Relaxed surfaces of NbTi3C2N2 (P4/mmm)

Miller indices refer to the conventional cell with roughly a = 4.3 Å, c = 4.3 Å. A slab's termination, or an adsorbate's site, needn't be the most stable one. Unless it was free, the lattice is the bulk crystal's, which may come from another functional.

A (100) slab (6 C, 6 N, 3 Nb and 9 Ti atoms), relaxed in r2SCAN with the first 8 atoms held:
24
Lattice="4.3236 0 0 0 4.3289 0 0 0 25.6021" pbc="T T F"
Nb 0 0 11.719
N 2.162 0 11.719
C 0 2.164 11.719
Ti 2.162 2.164 11.719
C 0 0 13.883
Ti 2.162 0 13.883
Ti 0 2.164 13.883
N 2.162 2.164 13.883
C 0 2.164 7.303
N 2.162 0 7.412
Nb 0 0 7.491
Ti 2.162 2.164 7.547
C 0 0 9.52
Ti 2.162 0 9.569
Ti 0 2.164 9.588
N 2.162 2.164 9.553
Nb 0 0 16.037
Ti 2.162 2.164 16.03
N 2.162 0 16.056
C 0 2.164 16.075
Ti 2.162 0 18.084
Ti 0 2.164 18.126
N 2.162 2.164 18.15
C 0 0 18.315

A (001) slab (6 C, 6 N, 3 Nb and 9 Ti atoms), relaxed in r2SCAN with the first 8 atoms held:
24
Lattice="4.3289 0 0 0 4.3289 0 0 0 25.5891" pbc="T T F"
Nb 0 0 11.714
C 2.164 0 11.714
C 0 2.164 11.714
Ti 2.164 2.164 11.714
N 0 0 13.875
Ti 2.164 0 13.875
Ti 0 2.164 13.875
N 2.164 2.164 13.875
C 2.164 0 7.353
C 0 2.164 7.353
Nb 0 0 7.514
Ti 2.164 2.164 7.514
N 0 0 9.541
N 2.164 2.164 9.54
Ti 2.164 0 9.575
Ti 0 2.164 9.575
Nb 0 0 16.027
Ti 2.164 2.164 16.003
C 2.164 0 16.055
C 0 2.164 16.055
Ti 2.164 0 18.08
Ti 0 2.164 18.08
N 2.164 2.164 18.194
N 0 0 18.257
